Relaxed structures from a DFT study of an O vacancy near the interface of amorphous Al2O3 on amorphous InGa3Zn2O8

They can include metastable forms and reference structures, such as a clean host or a free molecule. Learned potentials proposed many of the starting structures, and made any amorphous part.

A periodic cell (Al52Ga30In10O157Zn20, charge +2), relaxed in r2SCAN:
269
Lattice="11 0 0 0 11 0 0 0 25.3497" pbc="T T T"
Ga 8.324 3.86 0.203
O 7.822 9.404 0.299
O 0.263 9.888 0.31
In 2.54 3.863 0.386
Zn 7.082 0.249 0.462
Zn 3.584 0.622 0.641
O 5.674 7.13 0.728
Ga 9.569 9.061 0.875
Ga 5.556 5.237 0.99
O 8.876 5.447 1.124
In 10.891 6.176 1.128
Ga 3.408 7.292 1.066
O 5.768 3.187 1.195
O 3.682 5.421 1.175
O 1.478 7.668 1.242
Zn 10.874 2.934 1.541
O 8.945 2.822 1.628
O 0.242 1.046 1.683
O 2.939 2.231 1.665
O 3.212 10.106 1.741
Zn 1.395 9.601 1.938
O 6.31 0.388 2.222
O 0.668 4.532 2.324
O 9.881 7.718 2.28
O 9.126 10.177 2.531
Ga 6.057 2.147 2.632
Zn 8.237 6.34 2.76
O 3.993 7.832 2.76
O 5.964 5.486 2.863
Ga 10.323 0.511 3.148
O 7.262 7.953 3.245
Zn 8.724 3.63 3.316
Ga 2.885 1.819 3.43
Ga 3.769 9.636 3.435
Ga 5.587 7.254 3.476
In 7.162 10.009 3.523
O 0.41 9.967 3.64
O 4.613 2.56 3.845
Ga 9.949 8.775 3.774
Zn 4.614 4.626 3.896
O 7.237 2.484 4.003
Ga 1.303 4.455 3.988
O 2.951 0.201 4.199
O 9.917 1.887 4.33
O 8.702 5.212 4.328
O 5.344 9.653 4.418
O 1.8 2.761 4.571
O 2.894 5.267 4.554
O 8.535 10.651 5.038
O 2.906 8.74 5.125
Zn 1.635 10.251 5.189
Ga 8.205 1.479 5.255
O 5.161 7.126 5.32
O 9.751 8.079 5.41
Ga 5.405 2.434 5.555
O 5.803 4.253 5.63
O 0.4 4.684 5.607
Zn 2.543 6.891 5.571
Zn 10.513 2.962 5.971
Ga 4.62 8.809 6.009
O 6.52 1.09 6.103
In 7.726 4.92 6.174
Zn 10.479 6.38 6.252
In 2.303 3.774 6.528
O 8.621 2.812 6.573
Zn 4.836 5.725 6.588
O 0.471 10.314 6.68
O 3.979 2.477 6.752
In 9.038 9.558 6.781
O 1.162 7.169 6.879
O 4.452 10.386 7.029
O 6.996 9.145 7.236
O 0.854 2.47 7.444
O 3.18 5.375 7.442
O 9.167 5.637 7.4
Ga 6.211 10.799 7.449
Ga 0.825 8.729 7.685
Zn 1.419 0.567 7.777
O 6.302 5.857 7.823
O 4.192 7.99 7.911
O 8.845 0.199 8.191
O 10.1 8.629 8.362
Ga 4.386 1.935 8.452
In 8.046 2.181 8.589
O 6.084 1.219 8.71
Ga 3.804 9.752 8.729
In 6.178 7.825 8.818
O 3.084 0.744 8.874
Zn 3.032 6.632 8.919
O 1.964 9.474 8.867
Zn 8.916 5.107 9.229
Ga 0.421 2.735 9.273
Ga 5.713 4.793 9.276
O 7.293 3.95 9.425
O 9.709 3.203 9.554
O 4.453 3.399 9.569
O 5.497 9.756 9.598
O 0.268 0.87 9.725
O 1.649 3.984 9.827
Ga 9.517 7.909 9.929
Ga 9.584 10.994 9.907
O 4.843 6.25 10.048
O 7.788 7.328 9.988
Zn 1.907 0.045 10.386
O 10.097 6.232 10.356
Zn 6.279 0.258 10.599
O 8.186 1.051 10.619
O 2.07 6.941 10.601
Ga 3.103 3.372 10.849
O 9.852 9.477 10.965
In 0.745 5.393 11.233
O 3.048 9.795 11.245
O 2.465 1.762 11.483
In 9.167 2.656 11.715
Zn 7.908 6.342 11.769
Ga 4.49 6.358 11.883
Ga 2.219 8.309 11.884
O 5.304 1.076 12.051
O 0.038 3.538 12.086
O 3.568 4.674 12.073
O 8.256 4.512 12.177
O 6.134 6.935 12.422
Zn 3.688 0.168 12.513
O 10.295 1.048 12.776
Ga 1.069 1.564 12.764
O 8.542 7.888 12.945
Ga 9.9 9.146 12.855
O 3.507 7.503 12.978
O 0.663 8.353 12.978
O 0.682 5.674 13.31
O 1.974 0.043 13.443
Ga 6.206 1.89 13.403
O 8.051 2.133 13.622
O 6.014 3.707 13.639
Ga 6.789 8.279 13.559
Zn 4.125 4.104 13.804
O 6.593 10.078 13.755
Al 0.2 4.087 13.896
Al 7.851 4.124 13.85
O 1.413 2.785 14.03
Al 0.739 7.101 14.287
O 9.744 10.048 14.446
Ga 9.465 0.957 14.578
O 9.558 4.039 14.601
O 7.524 5.642 14.794
Al 3.778 7.54 14.838
O 4.232 5.732 14.991
O 5.543 1.391 15.109
O 5.798 7.647 15.085
O 3.427 9.347 15.07
Al 2.047 10.496 15.102
O 2.131 6.856 15.278
O 10.368 7.311 15.335
Al 6.506 10.872 15.303
O 3.339 3.453 15.524
Al 5.902 5.823 15.62
Al 8.81 6.521 15.733
Al 1.541 2.528 15.809
O 0.878 4.326 15.82
Al 2.573 5.171 15.849
O 8.096 0.398 15.904
O 10.584 1.926 15.867
O 2.356 0.964 16.019
Al 9.996 9.024 15.97
O 0.742 9.67 16.013
O 8.302 8.244 16.072
Al 4.844 2.719 16.174
Al 9.848 3.577 16.38
O 5.869 4.154 16.465
O 5.792 9.835 16.508
Al 6.641 8.246 16.736
Al 4.125 9.4 16.72
O 9.052 5.208 16.935
O 8.159 2.897 16.956
O 4.11 7.68 16.989
O 6.74 6.405 17.178
Al 7.378 4.452 17.364
Al 8.05 1.233 17.471
O 2.666 5.332 17.596
O 4.404 1.969 17.662
O 1.649 2.596 17.743
Al 1.234 9.65 17.745
O 2.986 10.223 17.656
Al 2.782 1.05 17.901
Al 2.956 7.006 18.143
O 10.274 9.146 18.06
O 10.428 3.499 18.173
O 1.494 7.989 18.232
O 6.626 0.644 18.33
Al 1.296 4.363 18.335
O 9.457 0.839 18.469
Al 0.021 1.825 18.503
O 6.944 8.575 18.46
O 1 0.238 18.553
O 0.225 5.759 18.585
Al 9.562 5.093 18.933
Al 7.345 6.872 18.931
Al 10.853 7.466 18.945
O 7.598 4.82 19.083
O 9.095 6.903 19.072
Al 5.231 1.587 19.211
Al 9.544 10.264 19.318
Al 6.474 10.097 19.376
O 3.493 0.967 19.667
O 4.829 9.376 19.667
O 3.56 6.829 19.776
O 6.06 2.949 20.116
O 1.989 4.263 20.052
O 6.072 6.491 20.116
O 0.566 1.915 20.219
O 8.057 10.093 20.222
Al 1.077 0.167 20.446
Al 6.246 4.739 20.515
O 5.824 0.497 20.633
O 2.197 9.758 20.584
O 9.872 4.721 20.656
O 0.277 7.52 20.674
Al 5 7.863 20.665
O 10.539 10.324 20.742
Al 3.863 10.496 20.656
Al 3.04 5.515 20.81
Al 1.403 3.042 21.213
O 4.466 4.62 21.381
Al 6.671 1.866 21.456
Al 0.14 5.837 21.507
Al 1.826 8.161 21.526
O 6.317 8.64 21.672
O 1.89 6.257 21.919
O 3.674 8.206 21.915
Al 7.713 9.588 21.884
O 8.348 2.349 21.963
O 7.281 4.887 22.03
Al 8.967 4.216 22.126
O 1.082 0.421 22.25
O 2.769 2.451 22.23
O 0.501 3.984 22.361
O 3.994 10.94 22.471
Al 4.214 3.39 22.627
Al 10.725 10.179 22.56
O 9.202 9.061 22.704
O 5.704 2.454 22.83
O 9.889 6.016 22.769
O 7.219 0.084 22.891
Al 2.555 0.829 23.017
O 0.921 8.845 23.046
Al 6.651 5.768 23.443
O 5.077 6.387 23.443
Al 8.541 1.374 23.461
Al 9.328 7.469 23.499
Al 4.271 7.896 23.518
Al 5.467 10.762 23.453
O 10.039 0.476 23.875
O 9.331 3.751 23.938
Al 0.095 3.976 24.028
O 7.669 7.12 24.031
O 5.44 9.141 24.192
O 4.094 3.441 24.399
O 2.15 0.53 24.675
Al 5.769 2.639 24.73
O 2.952 7.987 24.695
O 7.572 1.953 24.848
O 6.666 4.552 24.804
Al 1.144 8.394 24.784
O 5.249 0.813 24.91
O 0.6 2.604 25.034
O 0.976 5.151 24.991
O 10.329 7.712 24.956
Al 6.653 8.17 25.07
Al 0.433 0.744 25.191

A periodic cell (Al52Ga30In10O157Zn20, charge +2), relaxed in r2SCAN:
269
Lattice="11 0 0 0 11 0 0 0 25.3497" pbc="T T T"
Ga 8.355 3.854 0.216
O 7.854 9.409 0.3
O 0.276 9.9 0.31
In 2.557 3.871 0.375
Zn 7.107 0.242 0.465
Zn 3.598 0.654 0.644
Ga 9.584 9.068 0.916
Ga 5.594 5.222 0.959
O 5.845 7.184 0.955
Ga 3.3 7.279 1.039
O 8.895 5.448 1.137
O 3.726 5.46 1.092
In 10.886 6.171 1.136
O 5.774 3.15 1.188
O 1.452 7.682 1.263
O 8.982 2.815 1.627
Zn 10.91 2.94 1.551
O 0.27 1.047 1.678
O 2.947 2.262 1.669
O 3.257 10.1 1.718
Zn 1.416 9.678 1.932
O 6.313 0.344 2.215
O 0.681 4.544 2.35
O 9.916 7.721 2.321
O 9.156 10.183 2.536
Ga 6.092 2.109 2.624
O 3.927 7.787 2.742
O 6.033 5.424 2.814
Zn 8.328 6.319 2.827
Ga 10.341 0.525 3.15
Ga 5.686 7.255 3.138
Zn 8.753 3.594 3.337
O 7.353 7.956 3.324
Ga 2.91 1.897 3.446
Ga 3.814 9.768 3.428
O 0.439 9.992 3.636
In 7.209 10.021 3.557
Ga 10.013 8.768 3.828
O 4.669 2.52 3.853
Zn 4.779 4.56 3.933
O 7.29 2.421 3.974
Ga 1.304 4.436 4.022
O 2.938 0.264 4.171
O 9.963 1.9 4.336
O 2.972 5.186 4.413
O 8.73 5.167 4.355
Zn 3.036 7.04 4.448
O 5.364 9.679 4.398
O 1.817 2.766 4.62
O 2.898 8.816 5.011
O 8.611 10.633 5.044
O 5.043 7.116 5.085
Zn 1.639 10.321 5.191
Ga 8.258 1.471 5.273
O 9.933 8.075 5.483
Ga 5.432 2.405 5.588
O 5.842 4.223 5.646
O 0.501 4.712 5.675
Zn 10.534 3.013 6.017
Ga 4.611 8.793 5.981
O 6.568 1.065 6.094
In 7.759 4.951 6.227
Zn 4.807 5.843 6.486
Zn 10.689 6.389 6.457
O 8.654 2.813 6.568
In 2.36 3.809 6.597
O 3.982 2.411 6.739
O 0.539 10.3 6.713
In 9.045 9.527 6.803
O 4.454 10.402 6.974
O 6.995 9.122 7.195
O 1.329 7.071 7.269
O 9.25 5.629 7.422
Ga 6.219 10.775 7.434
O 0.863 2.501 7.469
O 3.502 5.123 7.671
O 6.321 5.957 7.683
Ga 0.855 8.73 7.744
Zn 1.421 0.608 7.79
O 4.207 7.993 7.778
O 8.831 0.198 8.177
O 10.113 8.682 8.405
Ga 4.391 1.917 8.458
In 8.02 2.183 8.58
O 6.083 1.183 8.697
Zn 2.788 6.69 8.663
Ga 3.808 9.753 8.668
In 6.156 7.806 8.815
O 3.088 0.728 8.867
O 2 9.463 8.932
Ga 5.554 4.815 9.061
O 7.195 3.999 9.181
Zn 8.852 5.13 9.245
Ga 0.381 2.746 9.296
O 9.659 3.212 9.569
O 4.488 3.326 9.627
O 5.482 9.739 9.559
O 0.257 0.873 9.724
O 1.634 3.978 9.819
Ga 9.521 7.903 9.945
Ga 9.572 10.987 9.894
O 4.891 6.286 9.979
O 7.796 7.311 9.962
Zn 1.919 0.038 10.385
O 10.089 6.225 10.374
Zn 6.256 0.248 10.585
O 8.171 1.045 10.611
O 2.101 6.934 10.571
Ga 3.095 3.366 10.836
O 9.829 9.481 10.976
In 0.767 5.408 11.218
O 3.048 9.806 11.292
O 2.45 1.762 11.482
In 9.157 2.642 11.717
Zn 7.866 6.33 11.745
Ga 4.469 6.373 11.786
Ga 2.216 8.3 11.854
O 3.556 4.687 12.042
O 5.301 1.059 12.054
O 0.026 3.544 12.068
O 8.213 4.492 12.153
O 6.106 6.942 12.4
Zn 3.679 0.172 12.535
O 10.287 1.058 12.784
Ga 1.063 1.569 12.761
O 8.53 7.869 12.945
Ga 9.888 9.13 12.854
O 3.499 7.482 12.952
O 0.657 8.349 12.965
O 0.692 5.67 13.304
Ga 6.195 1.889 13.398
O 1.958 0.061 13.459
Ga 6.773 8.273 13.538
O 8.041 2.134 13.626
O 5.999 3.7 13.659
Zn 4.116 4.138 13.775
Al 7.836 4.12 13.841
O 6.594 10.07 13.755
Al 0.184 4.088 13.865
O 1.394 2.795 14.03
Al 0.742 7.101 14.272
O 9.741 10.044 14.441
Ga 9.464 0.957 14.575
O 9.552 4.049 14.59
O 7.517 5.636 14.793
Al 3.773 7.533 14.794
O 4.226 5.733 14.995
O 5.537 1.386 15.106
O 5.792 7.646 15.077
O 3.416 9.338 15.06
Al 2.038 10.495 15.103
O 2.13 6.859 15.273
O 10.37 7.311 15.322
Al 6.507 10.872 15.297
O 3.33 3.458 15.512
Al 5.895 5.822 15.619
Al 8.812 6.518 15.716
Al 1.536 2.531 15.804
O 0.865 4.324 15.847
Al 2.568 5.173 15.847
O 8.097 0.397 15.903
O 10.58 1.927 15.873
O 2.35 0.964 16.023
Al 9.993 9.02 15.956
O 0.736 9.67 16.019
O 8.303 8.238 16.074
Al 4.84 2.726 16.157
Al 9.867 3.591 16.373
O 5.866 4.156 16.471
O 5.789 9.84 16.506
Al 6.633 8.244 16.723
Al 4.122 9.393 16.703
O 9.059 5.217 16.934
O 8.169 2.906 16.953
O 4.129 7.683 17.008
O 6.738 6.405 17.179
Al 7.382 4.458 17.356
Al 8.062 1.242 17.462
O 2.669 5.337 17.595
O 4.405 1.976 17.652
O 1.649 2.593 17.748
Al 1.236 9.647 17.746
O 2.992 10.22 17.654
Al 2.785 1.05 17.891
Al 2.966 7.009 18.142
O 10.279 9.143 18.076
O 10.429 3.502 18.182
O 1.5 7.988 18.238
O 6.634 0.661 18.33
Al 1.303 4.363 18.331
O 6.948 8.584 18.448
O 9.457 0.839 18.477
Al 0.026 1.826 18.506
O 1.006 0.234 18.56
O 0.235 5.757 18.615
Al 9.566 5.092 18.936
Al 7.351 6.881 18.918
Al 10.856 7.47 18.948
O 7.598 4.821 19.083
O 9.098 6.902 19.077
Al 5.232 1.604 19.2
Al 6.483 10.111 19.349
Al 9.543 10.261 19.323
O 3.499 0.975 19.662
O 4.854 9.383 19.694
O 3.571 6.833 19.779
O 6.039 2.971 20.127
O 2.019 4.255 20.051
O 6.09 6.508 20.124
O 0.575 1.915 20.224
O 8.049 10.075 20.229
Al 1.088 0.165 20.447
Al 6.261 4.757 20.515
O 5.826 0.513 20.629
O 2.222 9.759 20.603
O 9.864 4.726 20.668
O 0.275 7.534 20.68
Al 5.006 7.867 20.672
O 10.541 10.334 20.746
Al 3.885 10.519 20.656
Al 3.044 5.523 20.813
Al 1.419 3.042 21.211
O 4.482 4.673 21.437
Al 6.666 1.879 21.451
Al 0.136 5.846 21.502
Al 1.831 8.159 21.53
O 6.302 8.619 21.743
O 1.884 6.258 21.915
O 3.685 8.156 21.938
Al 7.708 9.573 21.892
O 8.344 2.353 21.966
O 7.281 4.903 22.046
Al 8.966 4.216 22.135
O 2.791 2.446 22.226
O 1.096 0.42 22.254
O 0.52 3.986 22.36
O 4.011 10.924 22.482
Al 4.227 3.393 22.633
Al 10.727 10.186 22.556
O 9.206 9.062 22.705
O 5.717 2.46 22.835
O 9.908 6.026 22.785
O 7.224 0.071 22.899
Al 2.571 0.826 23.017
O 0.917 8.85 23.045
Al 8.541 1.362 23.455
Al 6.671 5.777 23.467
Al 9.342 7.478 23.511
Al 4.282 7.918 23.546
Al 5.481 10.743 23.468
O 5.113 6.423 23.674
O 10.048 0.482 23.869
O 9.343 3.763 23.94
Al 0.108 3.994 24.024
O 7.69 7.122 24.055
O 5.443 9.14 24.257
O 4.111 3.438 24.402
O 2.163 0.544 24.679
Al 5.783 2.619 24.733
O 2.932 8.018 24.697
O 7.588 1.946 24.848
O 6.697 4.553 24.822
Al 1.118 8.419 24.782
O 5.26 0.809 24.91
O 0.613 2.619 25.031
O 0.994 5.164 25
O 10.334 7.722 24.976
Al 6.681 8.166 25.106
Al 0.441 0.761 25.181

A periodic cell (Al52Ga30In10O157Zn20, charge +1, net moment 1 μB), relaxed in r2SCAN:
269
Lattice="11 0 0 0 11 0 0 0 25.3497" pbc="T T T"
Ga 8.347 3.933 0.229
O 7.85 9.365 0.26
O 0.284 9.919 0.306
In 2.539 3.89 0.359
Zn 7.484 0.305 0.699
Zn 3.604 0.685 0.654
O 5.612 7.201 0.786
Ga 5.541 5.236 0.964
Ga 3.408 7.32 1.004
Ga 9.577 9.119 0.959
O 3.674 5.454 1.137
O 5.773 3.185 1.2
O 8.888 5.517 1.151
In 10.9 6.216 1.163
O 1.49 7.709 1.24
O 8.979 2.871 1.614
Zn 10.919 2.923 1.626
O 0.329 1.042 1.743
O 2.947 2.301 1.663
O 3.283 10.124 1.715
Zn 1.438 9.736 1.909
O 6.256 0.348 2.223
O 8.971 10.567 2.158
O 0.627 4.57 2.405
O 9.911 7.803 2.381
Ga 6.059 2.111 2.619
O 5.981 5.499 2.808
Zn 8.321 6.404 2.83
O 3.887 7.819 2.775
Ga 10.263 0.455 3.148
O 7.259 7.977 3.166
Zn 8.728 3.668 3.312
Ga 5.6 7.285 3.304
Ga 2.88 1.945 3.432
Ga 3.855 9.818 3.42
In 7.285 10 3.497
O 0.383 9.944 3.603
O 4.647 2.56 3.849
O 7.277 2.475 3.948
Zn 4.73 4.592 3.904
Ga 10.815 8.161 3.973
O 2.941 0.306 4.15
Ga 1.293 4.514 4.067
O 9.979 1.917 4.304
O 8.713 5.229 4.351
Zn 2.773 7.13 4.354
O 5.402 9.67 4.392
O 2.967 5.252 4.486
O 1.818 2.818 4.627
O 8.659 10.687 4.948
O 2.881 8.888 5.04
O 5.008 7.153 5.127
Zn 1.614 10.405 5.146
Ga 8.267 1.514 5.218
Ga 5.446 2.445 5.565
O 5.845 4.26 5.622
O 10.064 7.99 5.611
O 0.514 4.689 5.754
Zn 10.585 2.941 5.975
Ga 4.567 8.814 5.977
O 6.589 1.102 6.06
In 7.771 4.969 6.233
O 8.676 2.838 6.537
Zn 4.789 5.843 6.457
In 2.385 3.809 6.623
Zn 10.73 6.323 6.594
O 4.015 2.419 6.745
In 9.135 9.581 6.711
O 0.536 10.293 6.685
O 4.497 10.415 6.982
O 7.09 9.158 7.202
O 1.363 7.034 7.396
Ga 6.274 10.79 7.365
O 0.892 2.462 7.47
O 9.222 5.636 7.482
O 3.578 5.088 7.728
O 6.313 5.989 7.659
Ga 0.864 8.718 7.735
Zn 1.448 0.565 7.81
O 4.214 8.018 7.79
O 8.883 0.245 8.115
O 10.125 8.763 8.428
Ga 4.432 1.906 8.457
In 8.033 2.196 8.542
O 6.117 1.155 8.677
Zn 2.861 6.692 8.715
Ga 3.842 9.769 8.679
In 6.186 7.822 8.784
O 3.127 0.731 8.888
O 2.009 9.521 8.884
Ga 5.492 4.82 8.999
O 7.15 3.994 9.125
Ga 0.373 2.735 9.277
Zn 8.8 5.127 9.284
O 9.653 3.213 9.568
O 4.503 3.298 9.649
O 5.487 9.707 9.607
O 0.263 0.867 9.728
O 1.631 3.961 9.818
Ga 9.584 10.955 9.836
Ga 9.524 7.899 9.922
O 4.867 6.293 9.964
O 7.801 7.296 9.959
Zn 1.925 0.041 10.386
O 10.091 6.226 10.376
Zn 6.286 0.231 10.57
O 8.192 1.019 10.582
O 2.114 6.928 10.607
Ga 3.095 3.349 10.832
O 9.814 9.473 10.976
In 0.765 5.397 11.212
O 3.032 9.795 11.293
O 2.455 1.75 11.497
In 9.162 2.613 11.704
Zn 7.862 6.323 11.745
Ga 4.453 6.371 11.773
Ga 2.21 8.296 11.883
O 5.313 1.038 12.045
O 3.546 4.678 12.04
O 0.02 3.535 12.066
O 8.21 4.474 12.137
O 6.096 6.925 12.398
Zn 3.687 0.158 12.528
O 10.292 1.048 12.797
Ga 1.069 1.549 12.771
Ga 9.873 9.123 12.846
O 3.504 7.48 12.968
O 8.519 7.857 12.951
O 0.647 8.343 12.98
O 0.681 5.66 13.303
Ga 6.191 1.874 13.393
O 1.97 0.047 13.47
Ga 6.759 8.258 13.534
O 8.037 2.118 13.616
O 5.997 3.687 13.656
Zn 4.115 4.134 13.772
Al 7.835 4.107 13.828
O 6.583 10.055 13.76
Al 0.177 4.074 13.858
O 1.391 2.786 14.032
Al 0.733 7.087 14.277
O 9.731 10.033 14.438
Ga 9.46 0.947 14.578
O 9.546 4.031 14.583
O 7.515 5.625 14.783
Al 3.771 7.523 14.809
O 4.223 5.721 15.002
O 5.533 1.375 15.106
O 5.789 7.632 15.081
O 3.413 9.326 15.077
Al 2.04 10.487 15.118
O 2.123 6.844 15.275
O 10.363 7.301 15.328
Al 6.5 10.859 15.301
O 3.327 3.448 15.513
Al 5.896 5.808 15.617
Al 8.801 6.511 15.718
Al 1.528 2.523 15.808
O 0.856 4.314 15.843
Al 2.561 5.158 15.849
O 8.091 0.387 15.904
O 10.577 1.918 15.873
O 2.346 0.961 16.031
Al 9.987 9.013 15.953
O 0.725 9.67 16.026
O 8.3 8.232 16.078
Al 4.835 2.714 16.16
Al 9.864 3.583 16.372
O 5.867 4.143 16.469
O 5.783 9.825 16.509
Al 6.631 8.233 16.729
Al 4.116 9.381 16.723
O 8.167 2.892 16.949
O 9.055 5.204 16.925
O 4.119 7.667 17.009
O 6.742 6.392 17.172
Al 7.384 4.443 17.356
Al 8.056 1.23 17.467
O 2.658 5.323 17.597
O 4.402 1.966 17.657
O 2.976 10.215 17.653
O 1.643 2.591 17.754
Al 1.222 9.645 17.758
Al 2.779 1.045 17.904
Al 2.951 6.996 18.143
O 10.275 9.142 18.088
O 10.421 3.496 18.187
O 1.491 7.981 18.232
O 6.629 0.642 18.327
Al 1.292 4.356 18.345
O 9.455 0.837 18.478
Al 0.02 1.825 18.517
O 6.94 8.565 18.454
O 0.997 0.236 18.569
O 0.223 5.752 18.605
Al 9.56 5.084 18.948
Al 7.343 6.863 18.923
Al 10.848 7.463 18.95
O 7.605 4.802 19.08
O 9.091 6.893 19.076
Al 5.231 1.584 19.207
Al 9.544 10.265 19.335
Al 6.473 10.09 19.366
O 3.493 0.965 19.667
O 4.829 9.373 19.666
O 3.553 6.819 19.776
O 6.057 2.937 20.131
O 1.991 4.257 20.065
O 6.061 6.47 20.091
O 0.567 1.92 20.234
O 8.049 10.087 20.226
Al 1.082 0.172 20.463
Al 6.245 4.728 20.515
O 5.811 0.487 20.623
Al 4.999 7.851 20.647
O 2.204 9.766 20.598
O 9.864 4.732 20.682
O 0.273 7.532 20.678
Al 3.881 10.503 20.671
Al 3.033 5.515 20.82
O 10.535 10.342 20.761
Al 1.4 3.046 21.237
O 4.468 4.632 21.396
Al 6.667 1.839 21.473
Al 0.124 5.861 21.529
Al 1.82 8.171 21.533
O 6.332 8.585 21.657
O 1.882 6.264 21.924
O 3.677 8.197 21.9
Al 7.695 9.577 21.89
O 8.345 2.353 21.984
O 7.272 4.897 22.035
Al 8.952 4.214 22.143
O 2.779 2.458 22.245
O 1.092 0.428 22.266
O 0.499 3.989 22.389
O 4.009 10.941 22.489
Al 4.229 3.396 22.64
Al 10.717 10.196 22.579
O 9.189 9.076 22.719
O 5.72 2.464 22.843
O 9.891 6.059 22.793
O 7.199 0.098 22.865
Al 2.569 0.834 23.034
O 0.907 8.854 23.048
Al 6.646 5.781 23.447
Al 8.523 1.354 23.471
O 5.07 6.401 23.502
Al 9.315 7.498 23.549
Al 4.277 7.922 23.503
Al 5.468 10.799 23.526
O 10.037 0.489 23.886
O 9.315 3.798 23.952
Al 0.079 3.997 24.054
O 7.652 7.121 24.055
O 5.441 9.15 24.182
O 4.116 3.48 24.404
O 2.152 0.573 24.694
O 2.939 8.027 24.661
Al 5.775 2.605 24.76
O 6.683 4.583 24.828
Al 1.125 8.425 24.793
O 5.199 0.864 24.913
O 7.59 1.921 24.88
O 0.963 5.173 25.017
O 10.326 7.745 25.002
O 0.576 2.628 25.067
Al 6.639 8.19 25.087
Al 0.44 0.774 25.223
